Relaxed structures from a DFT study of an O vacancy holding one H in amorphous In-Ga-Zn oxide (In:Ga:Zn = 2:1:1)

They can include metastable forms and reference structures, such as a clean host or a free molecule. Learned potentials proposed many of the starting structures, and made any amorphous part.

A periodic cell (Ga18HIn36O98Zn18, charge +1), relaxed in r2SCAN:
171
Lattice="12.9428 0 0 0 12.9428 0 0 0 12.9428" pbc="T T T"
O 1.85 2.686 0.217
O 9.159 3.962 0.152
O 7.008 8.877 0.162
O 2.395 12.524 0.442
In 12.335 9.282 0.534
O 10.104 0.979 0.618
O 10 8.679 0.723
Zn 5.497 10.059 0.733
In 3.617 1.345 0.817
O 12.242 2.982 0.891
In 1.355 6.332 0.907
Zn 7.028 7.12 0.865
Zn 8.499 9.923 0.947
In 4.972 4.92 1.092
O 3.668 9.512 1.262
O 11.176 11.251 1.379
O 6.128 11.724 1.395
Zn 2.62 11.179 1.794
Ga 0.903 2.901 1.948
Ga 8.736 4.54 1.904
In 7.101 2.025 1.988
O 12.441 7.697 1.975
O 0.823 10.281 2.015
Zn 9.405 12.332 1.959
O 10.732 5.176 2.062
O 5.497 6.851 2.063
In 10.82 2.104 2.178
O 6.751 4.174 2.22
O 8.299 6.371 2.216
O 0.985 4.745 2.297
In 10.292 7.24 2.254
O 5.091 1.687 2.366
O 2.398 2.032 2.717
Ga 12.418 11.521 2.68
O 8.996 2.908 2.801
O 3.783 4.687 2.768
O 2.288 7.076 2.792
O 8.456 10.606 2.839
O 7.826 0.284 2.917
In 4.157 8.19 2.988
Ga 6.771 11.557 3.101
O 0.361 0.074 3.165
In 0.929 8.64 3.294
O 10.575 0.369 3.411
Zn 12.115 4.679 3.363
O 3.118 12.104 3.421
O 12.428 2.738 3.47
O 5.493 9.828 3.45
Ga 2.21 5.321 3.564
In 6.475 5.819 3.677
Ga 2.049 0.577 3.806
In 4.314 2.997 3.789
O 11.713 10.479 3.996
O 10.121 7.806 4.283
In 9.653 10.054 4.521
In 8.868 0.937 4.637
O 2.813 9.22 4.592
O 0.033 5.77 4.659
O 5.065 7.163 4.699
In 12.157 0.98 4.811
In 4.166 10.957 4.839
O 6.079 12.074 4.784
Zn 6.2 8.72 4.961
O 5.469 4.413 5.057
O 2.59 4.49 5.132
O 7.913 5.563 5.245
Zn 11.705 7.296 5.218
O 0.254 8.582 5.178
O 7.279 2.231 5.271
O 1.313 1.361 5.389
O 4.082 1.76 5.416
Zn 5.83 0.93 5.538
O 7.957 9.17 5.492
O 8.854 11.938 5.63
Zn 8.732 7.316 5.682
O 10.441 1.701 5.798
Ga 12.494 10.339 5.761
Ga 7.082 3.967 5.911
O 12.607 12.197 6.084
In 4.136 5.803 6.184
Ga 2.096 8.648 6.282
Ga 0.625 5.685 6.421
O 10.822 9.838 6.388
O 5.402 9.904 6.37
O 3.106 11.919 6.379
In 2.5 2.804 6.468
O 2.163 6.779 6.496
In 7.175 11.019 6.64
Zn 1.395 12.711 6.639
O 12.061 6.693 7.047
Zn 10.216 11.509 7.05
O 0.834 9.816 7.162
O 5.927 12.869 7.403
O 0.897 4.207 7.535
O 5.328 6.935 7.526
Ga 9.981 1.651 7.554
O 3.676 4.213 7.632
O 8.833 7.522 7.635
O 6.865 4.31 7.737
Ga 4.066 12.727 7.716
Ga 5.026 8.776 7.842
O 3.214 8.965 7.817
O 2.724 1.175 7.935
Zn 12.562 8.352 7.92
O 8.193 1.75 8.047
O 10.452 0.001 8.235
O 8.676 10.773 8.242
O 10.44 3.241 8.284
In 7.202 6.404 8.345
Zn 5.205 3.627 8.657
Zn 10.546 6.477 8.73
Ga 9.073 9.03 8.747
Ga 6.82 0.84 8.834
Zn 2.285 4.921 8.812
O 6.486 9.197 8.835
O 0.053 1.703 8.864
Zn 8.547 3.606 8.862
O 10.891 8.591 8.979
In 2.045 10.277 9.005
O 3.828 11.523 9.045
In 12.233 3.732 9.151
O 5.424 1.856 9.425
O 8.936 5.485 9.359
O 0.284 11.492 9.397
Ga 1.806 1.531 9.498
O 12.126 5.738 9.628
O 0.735 8.615 9.616
In 11.937 0.154 9.676
Zn 9.056 12.101 9.742
O 1.539 3.2 10.348
O 6.665 6.743 10.318
In 12.066 9.899 10.27
O 7.33 12.765 10.272
O 2.409 5.925 10.374
H 10.53 11.039 10.37
O 4.69 4.244 10.484
O 8.713 8.852 10.633
O 7.804 3.258 10.727
O 2.308 0.395 10.798
O 10.121 0.466 10.843
In 0.474 6.874 10.829
In 6.537 8.992 10.907
In 4.091 12.085 11.003
In 4.732 6.244 11.069
O 11.299 3.263 11.193
O 4.509 8.259 11.201
O 2.433 10.681 11.23
In 8.038 5.313 11.34
In 5.867 2.487 11.442
O 11.703 8.299 11.645
O 12.716 0.417 11.744
O 5.634 10.802 11.738
In 2.838 4.083 11.76
Ga 9.885 8.074 11.841
In 9.28 2.138 11.923
Ga 1.255 12.131 11.899
In 0.122 2.432 11.983
O 12.7 10.876 12.134
O 4.959 0.606 12.164
O 9.69 6.306 12.159
In 2.978 8.988 12.282
O 0.148 5.428 12.407
In 6.912 12.452 12.445
In 10.89 12.259 12.496
O 6.354 5.667 12.62
O 1.223 8.057 12.662
In 11.131 4.802 12.765
O 7.357 1.6 12.867
O 4.489 3.168 12.915
O 3.299 5.798 12.941
O 8.806 11.586 12.929

A periodic cell (Ga18HIn36O98Zn18, charge +1), relaxed in HSE06:
171
Lattice="12.9428 0 0 0 12.9428 0 0 0 12.9428" pbc="T T T"
O 9.185 3.952 0.149
O 1.857 2.692 0.2
O 7.005 8.879 0.173
O 2.408 12.523 0.435
In 12.345 9.272 0.539
O 10.115 0.984 0.618
O 9.984 8.657 0.735
Zn 5.497 10.066 0.74
In 3.624 1.348 0.796
O 12.256 2.973 0.886
In 1.376 6.314 0.891
Zn 7.024 7.117 0.874
Zn 8.504 9.931 0.952
In 4.993 4.899 1.073
O 3.666 9.509 1.261
O 11.177 11.252 1.373
O 6.144 11.726 1.397
Zn 2.612 11.178 1.796
Ga 0.91 2.905 1.935
Ga 8.751 4.545 1.89
In 7.116 2.03 1.971
O 10.742 5.189 2.05
O 12.434 7.719 1.988
O 0.818 10.268 2.037
Zn 9.408 12.346 1.963
O 5.49 6.83 2.065
In 10.824 2.113 2.169
O 6.759 4.168 2.206
O 8.308 6.363 2.213
O 5.105 1.692 2.334
O 1.005 4.746 2.301
In 10.296 7.238 2.268
O 2.4 2.022 2.688
O 3.816 4.644 2.746
Ga 12.412 11.506 2.68
O 9.005 2.917 2.781
O 2.303 7.064 2.78
O 8.458 10.628 2.849
O 7.826 0.31 2.929
In 4.166 8.184 2.983
Ga 6.784 11.585 3.101
O 0.346 0.065 3.156
In 0.944 8.616 3.291
O 10.566 0.4 3.412
Zn 12.123 4.673 3.364
O 3.1 12.102 3.428
O 12.429 2.731 3.455
Ga 2.27 5.302 3.527
O 5.469 9.822 3.453
In 6.469 5.804 3.666
Ga 2.03 0.579 3.775
In 4.35 2.972 3.772
O 11.676 10.514 4.009
O 10.112 7.82 4.283
In 9.644 10.058 4.527
In 8.875 0.944 4.644
O 2.818 9.208 4.596
O 12.905 5.775 4.686
O 5.066 7.15 4.685
In 12.159 0.98 4.798
In 4.162 10.955 4.828
O 6.071 12.071 4.777
O 5.469 4.412 5.043
Zn 6.179 8.729 4.965
O 2.589 4.521 5.123
O 7.898 5.57 5.231
Zn 11.701 7.319 5.228
O 0.249 8.614 5.16
O 7.294 2.233 5.287
O 1.325 1.384 5.359
O 4.102 1.791 5.417
O 7.946 9.182 5.477
Zn 5.84 0.929 5.554
O 8.837 11.946 5.637
Zn 8.72 7.326 5.683
O 10.451 1.671 5.812
Ga 12.489 10.359 5.756
Ga 7.078 3.977 5.902
O 12.642 12.209 6.058
In 4.13 5.813 6.174
Ga 2.089 8.654 6.285
In 2.513 2.821 6.445
Ga 0.609 5.696 6.421
O 5.406 9.912 6.382
O 10.826 9.853 6.391
O 3.127 11.929 6.362
O 2.151 6.787 6.496
In 7.172 11.016 6.626
Zn 1.423 12.742 6.606
O 12.057 6.715 7.063
Zn 10.183 11.503 7.064
O 0.827 9.814 7.163
O 5.918 12.873 7.413
O 0.893 4.213 7.525
O 5.329 6.944 7.505
Ga 9.99 1.64 7.567
O 3.675 4.223 7.616
O 8.791 7.543 7.639
O 6.867 4.32 7.726
Ga 4.059 12.72 7.716
Ga 5.015 8.778 7.846
O 3.205 8.977 7.822
O 2.716 1.182 7.921
Zn 12.541 8.378 7.928
O 8.205 1.74 8.061
O 8.65 10.764 8.248
O 10.45 3.229 8.289
In 7.19 6.404 8.343
O 10.459 12.934 8.252
Zn 5.203 3.644 8.654
Zn 10.558 6.474 8.74
Ga 6.819 0.844 8.835
Zn 2.279 4.921 8.803
Ga 9.055 9.027 8.769
O 0.044 1.695 8.899
Zn 8.553 3.605 8.86
O 6.445 9.19 8.874
O 10.873 8.596 9
In 2.025 10.269 9.012
O 3.789 11.537 9.051
In 12.233 3.721 9.158
O 8.931 5.49 9.342
O 5.443 1.877 9.427
O 0.265 11.47 9.419
Ga 1.806 1.521 9.493
O 12.139 5.721 9.631
O 0.72 8.613 9.633
In 11.939 0.139 9.692
Zn 9.05 12.118 9.743
O 6.655 6.724 10.31
In 12.061 9.888 10.298
O 7.328 12.777 10.276
O 1.554 3.181 10.351
O 2.396 5.914 10.378
H 10.536 11.036 10.419
O 4.687 4.256 10.482
O 7.815 3.265 10.741
O 8.698 8.84 10.651
O 2.299 0.375 10.787
In 0.478 6.863 10.827
O 10.131 0.47 10.857
In 6.524 8.987 10.927
In 4.082 12.073 11.006
In 4.743 6.234 11.087
O 11.327 3.262 11.198
O 2.439 10.667 11.235
In 8.038 5.318 11.318
O 4.519 8.233 11.264
In 5.88 2.476 11.434
In 2.852 4.069 11.742
O 11.695 8.303 11.666
O 5.63 10.806 11.739
O 12.718 0.407 11.753
In 9.283 2.134 11.932
Ga 9.879 8.066 11.856
Ga 1.257 12.121 11.902
In 0.129 2.415 11.983
O 4.958 0.599 12.147
O 9.691 6.291 12.129
O 12.711 10.867 12.154
In 2.975 8.987 12.291
O 0.129 5.458 12.42
In 6.909 12.447 12.441
In 10.887 12.26 12.503
O 6.367 5.665 12.615
O 1.236 8.042 12.67
In 11.134 4.8 12.755
O 7.359 1.592 12.86
O 4.503 3.157 12.89
O 3.303 5.76 12.941
O 8.801 11.598 12.936

A periodic cell (Ga18HIn36O98Zn18, net moment 1 μB), relaxed in r2SCAN:
171
Lattice="12.9428 0 0 0 12.9428 0 0 0 12.9428" pbc="T T T"
O 8.768 11.621 0.079
O 1.86 2.632 0.24
O 9.183 3.949 0.153
O 6.989 8.873 0.174
O 10.168 0.966 0.545
In 12.382 9.304 0.511
O 2.423 12.521 0.534
O 9.989 8.678 0.716
Zn 5.487 10.074 0.719
In 3.64 1.324 0.83
O 12.272 2.972 0.854
In 1.375 6.315 0.871
Zn 7.034 7.111 0.866
Zn 8.488 9.909 0.943
In 4.987 4.908 1.065
O 3.664 9.516 1.249
O 11.255 11.233 1.289
O 6.078 11.742 1.406
Ga 0.919 2.879 1.946
Ga 8.755 4.534 1.895
O 12.449 7.695 1.938
Zn 2.644 11.168 1.87
Zn 9.405 12.341 1.921
In 7.107 2.032 1.973
O 0.851 10.271 2.032
In 10.836 2.093 2.124
O 10.744 5.168 2.06
O 5.492 6.845 2.055
O 6.769 4.172 2.211
O 8.309 6.365 2.207
In 10.306 7.235 2.234
O 0.991 4.737 2.294
O 5.101 1.692 2.371
O 3.809 4.682 2.745
Ga 12.427 11.521 2.657
O 2.388 2.027 2.792
O 9.019 2.89 2.789
O 2.297 7.062 2.774
O 8.434 10.604 2.827
O 7.823 0.289 2.902
In 4.158 8.199 2.976
Ga 6.756 11.564 3.092
O 0.4 0.033 3.214
In 0.924 8.608 3.275
O 10.582 0.35 3.353
O 12.432 2.713 3.442
Zn 12.119 4.656 3.368
Ga 2.243 5.304 3.533
O 5.471 9.832 3.468
O 3.155 12.127 3.456
In 6.461 5.81 3.667
In 4.288 2.991 3.787
Ga 2.077 0.573 3.924
O 11.675 10.419 3.908
O 10.091 7.795 4.265
In 9.623 10.035 4.488
In 8.878 0.955 4.603
O 2.801 9.223 4.592
O 12.885 5.759 4.699
O 5.052 7.162 4.689
In 12.158 0.968 4.792
O 6.085 12.08 4.779
In 4.15 10.967 4.883
Zn 6.178 8.724 4.973
O 5.453 4.41 5.053
O 2.586 4.476 5.108
O 7.895 5.568 5.24
Zn 11.658 7.297 5.235
O 0.237 8.562 5.154
O 7.281 2.242 5.259
O 4.04 1.73 5.386
Zn 5.822 0.95 5.503
O 1.273 1.288 5.511
O 7.936 9.182 5.489
O 8.869 11.944 5.591
Zn 8.708 7.324 5.678
Ga 12.453 10.3 5.671
O 10.443 1.723 5.761
Ga 7.065 3.973 5.91
O 12.446 12.144 6.012
In 4.111 5.818 6.18
Ga 2.069 8.661 6.276
O 10.802 9.786 6.348
Ga 0.588 5.717 6.444
O 5.413 9.933 6.384
O 3.052 11.978 6.369
In 2.474 2.799 6.49
O 2.14 6.795 6.465
In 7.18 11.073 6.609
Zn 1.22 12.562 6.811
Zn 10.263 11.515 6.974
O 12.048 6.76 7.08
O 0.806 9.859 7.122
O 5.931 12.929 7.355
Ga 10.021 1.691 7.535
O 0.871 4.224 7.527
O 5.319 6.967 7.502
O 3.662 4.261 7.617
O 8.8 7.536 7.627
O 6.846 4.309 7.736
Ga 4.036 12.82 7.67
Ga 5.034 8.802 7.843
O 3.212 8.996 7.8
Zn 12.49 8.466 7.918
O 2.949 1.395 8.041
O 8.231 1.747 8.053
O 10.466 0.014 8.17
O 10.434 3.306 8.235
O 8.693 10.813 8.236
In 7.176 6.407 8.342
Zn 5.149 3.619 8.653
Zn 10.539 6.503 8.73
Ga 6.814 0.866 8.8
Zn 8.544 3.623 8.846
Zn 2.246 4.86 8.842
Ga 8.988 9.046 8.752
O 6.52 9.172 8.838
O 1.07 12.278 8.771
O 12.922 1.744 8.915
In 2.109 10.387 8.946
O 10.827 8.628 8.999
O 3.985 11.559 8.982
In 12.222 3.739 9.177
Ga 1.751 1.323 9.446
O 5.471 1.895 9.448
O 8.922 5.51 9.352
In 12.054 12.909 9.533
O 12.118 5.762 9.636
O 0.703 8.776 9.611
Zn 9.027 12.241 9.623
O 1.524 3.152 10.345
O 2.395 5.962 10.339
O 6.609 6.722 10.309
In 11.975 9.957 10.305
O 7.295 12.787 10.255
O 4.668 4.242 10.489
O 8.675 8.812 10.641
O 7.836 3.271 10.721
O 10.148 0.438 10.76
In 0.478 6.931 10.799
O 2.418 0.509 10.941
In 6.516 8.973 10.921
In 4.183 12.152 10.92
In 4.657 6.247 11.05
H 10.382 10.809 11.03
O 2.51 10.765 11.148
O 11.286 3.257 11.198
O 4.488 8.268 11.211
In 8.032 5.326 11.33
In 5.908 2.492 11.448
O 11.712 8.305 11.642
O 12.752 0.354 11.66
In 2.844 3.993 11.741
O 5.652 10.805 11.73
Ga 9.889 8.077 11.839
In 9.33 2.133 11.875
In 0.134 2.375 11.934
Ga 1.361 12.181 11.968
O 12.913 10.836 12.091
O 5.012 0.606 12.183
O 9.693 6.305 12.152
In 2.96 9.081 12.246
O 0.137 5.467 12.383
In 10.881 12.214 12.406
In 6.917 12.461 12.458
O 6.362 5.669 12.614
O 1.259 8.056 12.638
In 11.147 4.796 12.753
O 7.402 1.61 12.86
O 4.514 3.142 12.916
O 3.292 5.73 12.907

A periodic cell (Ga18HIn36O98Zn18, net moment 1 μB), relaxed in HSE06:
171
Lattice="12.9428 0 0 0 12.9428 0 0 0 12.9428" pbc="T T T"
O 8.76 11.635 0.088
O 1.873 2.626 0.234
O 9.214 3.938 0.157
O 6.985 8.875 0.184
In 12.392 9.3 0.516
O 2.445 12.517 0.525
O 10.174 0.971 0.551
O 9.959 8.65 0.727
Zn 5.487 10.08 0.725
In 3.651 1.322 0.81
O 12.289 2.956 0.853
In 1.395 6.294 0.854
Zn 7.03 7.109 0.873
Zn 8.489 9.918 0.95
In 5.006 4.891 1.045
O 3.661 9.512 1.246
O 11.269 11.223 1.273
O 6.089 11.746 1.409
Ga 0.926 2.878 1.938
Ga 8.771 4.54 1.884
O 12.438 7.723 1.949
Zn 2.638 11.167 1.872
Zn 9.396 12.362 1.925
In 7.117 2.042 1.959
O 10.756 5.185 2.05
In 10.838 2.104 2.119
O 5.485 6.827 2.055
O 0.849 10.261 2.055
O 6.776 4.169 2.194
O 8.317 6.357 2.204
In 10.308 7.237 2.249
O 5.108 1.701 2.341
O 1.008 4.736 2.294
O 3.833 4.646 2.719
Ga 12.421 11.506 2.656
O 2.389 2.02 2.782
O 9.026 2.902 2.774
O 2.309 7.052 2.76
O 8.433 10.63 2.836
O 7.815 0.318 2.917
In 4.164 8.193 2.97
Ga 6.764 11.593 3.093
O 0.378 0.033 3.195
In 0.937 8.588 3.27
O 10.568 0.379 3.354
O 12.43 2.709 3.433
Zn 12.128 4.653 3.369
Ga 2.289 5.288 3.501
O 5.442 9.829 3.47
O 3.13 12.121 3.469
In 6.454 5.796 3.655
In 4.304 2.97 3.771
Ga 2.048 0.57 3.898
O 11.637 10.45 3.916
O 10.084 7.807 4.266
In 9.613 10.042 4.492
In 8.885 0.963 4.611
O 2.803 9.212 4.597
O 12.833 5.756 4.724
O 5.052 7.151 4.673
In 12.158 0.967 4.782
O 6.074 12.078 4.775
In 4.142 10.966 4.878
O 5.455 4.409 5.033
Zn 6.154 8.734 4.973
O 2.592 4.497 5.096
O 0.229 8.588 5.132
O 7.88 5.577 5.224
Zn 11.657 7.313 5.242
O 7.3 2.246 5.277
O 4.069 1.768 5.397
Zn 5.836 0.952 5.519
O 1.282 1.304 5.489
O 7.923 9.195 5.468
O 8.85 11.953 5.599
Zn 8.694 7.337 5.677
Ga 12.444 10.314 5.664
O 10.453 1.696 5.776
Ga 7.062 3.984 5.898
O 12.481 12.152 5.981
In 4.106 5.824 6.166
Ga 2.062 8.663 6.277
O 10.8 9.803 6.347
Ga 0.574 5.724 6.447
O 5.413 9.94 6.392
O 3.068 11.987 6.361
In 2.489 2.808 6.472
O 2.129 6.8 6.465
In 7.174 11.069 6.595
Zn 1.236 12.574 6.802
Zn 10.226 11.507 6.991
O 12.046 6.776 7.093
O 0.798 9.849 7.119
O 5.927 12.931 7.364
Ga 10.032 1.678 7.548
O 0.874 4.231 7.525
O 5.316 6.975 7.478
O 3.664 4.271 7.6
O 8.756 7.562 7.628
O 6.852 4.321 7.721
Ga 4.032 12.821 7.673
Ga 5.021 8.805 7.845
O 3.202 9.009 7.804
Zn 12.475 8.485 7.926
O 2.935 1.395 8.029
O 8.246 1.736 8.071
O 10.482 0.002 8.186
O 10.449 3.291 8.245
O 8.666 10.805 8.242
In 7.163 6.411 8.334
Zn 5.153 3.638 8.647
Zn 10.551 6.499 8.746
Ga 6.815 0.867 8.801
Zn 8.552 3.623 8.843
Zn 2.251 4.875 8.828
Ga 8.978 9.044 8.771
O 1.061 12.271 8.763
O 6.473 9.167 8.875
In 2.095 10.39 8.945
O 12.92 1.737 8.955
O 10.813 8.632 9.018
O 3.962 11.576 8.99
In 12.225 3.729 9.188
O 8.915 5.517 9.33
Ga 1.753 1.315 9.446
O 5.493 1.917 9.445
O 12.136 5.747 9.64
O 0.691 8.778 9.624
Zn 9.028 12.252 9.631
In 12.062 12.899 9.55
O 2.389 5.968 10.336
O 6.591 6.7 10.293
In 11.977 9.948 10.333
O 7.298 12.797 10.257
O 1.531 3.135 10.364
O 4.658 4.251 10.483
O 7.848 3.282 10.735
O 8.66 8.801 10.655
O 10.154 0.441 10.778
In 0.482 6.925 10.801
O 2.412 0.484 10.932
In 6.504 8.967 10.938
In 4.178 12.135 10.926
In 4.652 6.239 11.055
O 2.523 10.746 11.147
H 10.393 10.799 11.071
O 11.309 3.253 11.21
In 8.024 5.338 11.301
O 4.501 8.243 11.278
In 5.924 2.479 11.438
O 12.754 0.339 11.678
In 2.861 3.968 11.73
O 11.704 8.309 11.664
O 5.654 10.808 11.732
In 9.337 2.135 11.886
In 0.142 2.356 11.938
Ga 9.883 8.069 11.853
Ga 1.368 12.168 11.971
O 9.691 6.289 12.113
O 0.001 10.814 12.1
O 5.015 0.6 12.164
In 2.956 9.077 12.253
O 0.118 5.494 12.396
In 10.876 12.221 12.418
In 6.914 12.459 12.456
O 6.372 5.67 12.606
O 1.274 8.038 12.643
In 11.148 4.797 12.743
O 7.404 1.606 12.856
O 4.534 3.131 12.891
O 3.293 5.69 12.902

A periodic cell (Ga18HIn36O98Zn18, charge -1), relaxed in r2SCAN:
171
Lattice="12.9428 0 0 0 12.9428 0 0 0 12.9428" pbc="T T T"
O 9.182 3.967 0.141
O 8.7 11.658 0.146
O 1.85 2.608 0.22
O 6.987 8.883 0.176
In 12.371 9.305 0.517
O 2.472 12.509 0.537
O 10.149 0.967 0.552
O 9.994 8.672 0.714
Zn 5.478 10.088 0.702
In 3.649 1.32 0.82
O 12.274 2.959 0.836
In 1.389 6.295 0.87
Zn 7.031 7.121 0.859
Zn 8.5 9.91 0.932
In 4.992 4.9 1.052
O 3.658 9.512 1.238
O 11.275 11.235 1.293
O 6.02 11.768 1.415
Ga 0.915 2.874 1.921
Ga 8.762 4.544 1.885
O 12.443 7.698 1.949
Zn 2.648 11.156 1.874
Zn 9.402 12.355 1.935
In 7.113 2.042 1.97
O 5.489 6.843 2.046
In 10.837 2.094 2.114
O 10.746 5.17 2.054
O 0.864 10.268 2.078
O 6.769 4.178 2.209
O 8.309 6.371 2.203
In 10.31 7.237 2.236
O 0.991 4.729 2.298
O 5.105 1.7 2.366
O 3.818 4.681 2.737
Ga 12.436 11.511 2.664
O 2.387 2.035 2.781
O 9.022 2.902 2.781
O 2.296 7.052 2.78
O 8.421 10.608 2.826
O 7.812 0.304 2.913
In 4.151 8.199 2.958
Ga 6.749 11.577 3.076
O 0.393 0.038 3.212
In 0.918 8.594 3.286
O 10.57 0.361 3.362
O 12.43 2.712 3.432
Zn 12.116 4.654 3.368
O 3.155 12.137 3.449
Ga 2.254 5.294 3.525
O 5.46 9.825 3.458
In 6.457 5.814 3.659
In 4.293 2.993 3.782
Ga 2.072 0.579 3.905
O 11.662 10.428 3.922
O 10.088 7.798 4.269
In 9.613 10.047 4.486
In 8.876 0.969 4.611
O 2.791 9.22 4.59
O 12.85 5.75 4.719
O 5.042 7.164 4.676
In 12.152 0.975 4.788
O 6.08 12.08 4.766
In 4.152 10.964 4.864
Zn 6.17 8.724 4.964
O 5.449 4.42 5.051
O 2.586 4.476 5.102
O 7.277 2.26 5.249
O 7.893 5.576 5.229
O 0.223 8.56 5.163
Zn 11.642 7.298 5.265
O 4.048 1.744 5.385
Zn 5.826 0.951 5.483
O 1.276 1.3 5.496
O 7.925 9.193 5.475
O 8.854 11.956 5.59
Zn 8.7 7.336 5.676
Ga 12.433 10.297 5.689
O 10.445 1.757 5.753
Ga 7.06 3.989 5.912
O 12.444 12.149 6.006
In 4.102 5.83 6.177
Ga 2.046 8.659 6.271
O 3.082 12.004 6.332
O 10.775 9.799 6.356
O 5.41 9.936 6.371
In 2.48 2.807 6.488
Ga 0.575 5.705 6.456
O 2.125 6.791 6.457
In 7.172 11.074 6.613
Zn 1.244 12.553 6.745
Zn 10.244 11.53 6.978
O 12.059 6.766 7.105
O 0.794 9.864 7.126
O 5.942 0.013 7.329
Ga 10.033 1.727 7.535
O 0.867 4.194 7.518
O 5.314 6.98 7.488
O 3.655 4.284 7.615
O 8.779 7.567 7.613
O 6.842 4.341 7.732
Ga 4.038 12.85 7.65
Ga 5.019 8.814 7.832
O 3.202 9.004 7.776
O 2.978 1.437 8.047
O 8.229 1.795 8.041
Zn 12.523 8.457 7.982
O 10.432 0.049 8.145
O 10.45 3.344 8.227
O 8.689 10.811 8.241
In 7.172 6.44 8.345
Zn 5.143 3.649 8.648
O 1.208 12.321 8.684
Ga 6.81 0.901 8.776
Zn 8.55 3.652 8.843
Zn 10.574 6.488 8.771
Ga 9.042 9.049 8.753
O 6.478 9.185 8.845
Zn 2.223 4.827 8.856
In 2.132 10.4 8.935
O 4.04 11.572 8.942
O 12.858 1.642 9.013
O 10.846 8.582 9.04
In 12.24 3.683 9.21
O 8.925 5.536 9.346
Ga 1.722 1.233 9.406
O 5.472 1.925 9.431
In 12.069 12.688 9.473
O 12.153 5.72 9.646
O 0.758 8.75 9.619
Zn 9 12.303 9.573
O 7.255 12.801 10.225
O 1.483 3.145 10.324
O 2.401 5.945 10.343
O 6.591 6.722 10.309
In 12.036 10.032 10.323
O 4.659 4.245 10.492
O 8.666 8.806 10.627
O 7.836 3.295 10.714
O 10.081 0.422 10.774
In 0.48 6.935 10.81
O 2.401 0.51 10.948
In 6.509 8.978 10.919
In 4.21 12.175 10.877
In 4.633 6.252 11.054
O 2.585 10.78 11.091
O 11.273 3.233 11.209
In 8.045 5.349 11.329
O 4.489 8.268 11.265
In 5.905 2.517 11.433
H 10.463 10.564 11.548
O 11.757 8.296 11.631
O 12.729 0.265 11.742
In 2.813 3.978 11.727
O 5.664 10.82 11.724
Ga 9.931 8.113 11.81
In 9.323 2.129 11.867
In 0.113 2.285 11.912
Ga 1.383 12.161 11.993
O 9.721 6.328 12.122
O 0.192 10.707 12.145
O 5.012 0.627 12.155
In 2.918 9.112 12.229
O 0.146 5.454 12.387
In 10.82 12.193 12.398
In 6.894 12.483 12.461
O 6.373 5.669 12.615
In 11.155 4.793 12.734
O 1.281 8.017 12.655
O 7.388 1.637 12.855
O 4.503 3.14 12.909
O 3.292 5.703 12.906
